Relaxed surfaces of NiRhBi4 (P21/c)

Miller indices refer to the conventional cell with roughly a = 6.5 Å, b = 6.5 Å, c = 6.5 Å, beta = 90.0°. A slab's termination, or an adsorbate's site, needn't be the most stable one. Unless it was free, the lattice is the bulk crystal's, which may come from another functional.

A (111) slab (24 Bi, 6 Ni and 6 Rh atoms), relaxed in r2SCAN+rVV10 with the first 18 atoms held:
36
Lattice="9.2998 0 0 -4.7686 7.9652 0 0 0 25.9255" pbc="T T F"
Bi 4.547 2.608 10.654
Ni 2.272 1.334 11.052
Rh 6.922 1.334 11.052
Ni -0.113 5.317 11.052
Rh 4.537 5.317 11.052
Bi -0.004 0.06 11.449
Bi -1.39 7.246 12.413
Bi -1.162 3.345 12.456
Bi 2.177 5.437 12.479
Bi 2.254 2.547 13.447
Bi 5.82 0.738 13.513
Bi 5.593 4.64 13.47
Bi 4.435 7.925 14.476
Rh -0.107 2.668 14.874
Ni 4.543 2.668 14.874
Rh -2.491 6.651 14.874
Ni 2.159 6.651 14.874
Bi -0.117 5.376 15.271
Bi 4.491 1.483 7.743
Bi 1.39 0.539 8.293
Bi 3.604 4.941 8.446
Bi 7.551 2.024 8.518
Ni 3.69 7.491 9.112
Bi -2.388 5.23 9.641
Rh -1.224 7.59 9.594
Bi 1.136 3.385 9.699
Bi 1.305 7.064 9.668
Bi 3.89 5.025 16.244
Bi 3.465 0.698 16.335
Bi 6.764 2.579 16.256
Rh 2.162 3.021 16.371
Ni -0.503 3.864 17.262
Bi 1.608 7.488 17.292
Bi 0.285 1.365 17.469
Bi -2.489 5.662 17.5
Bi 1.528 4.451 18.602
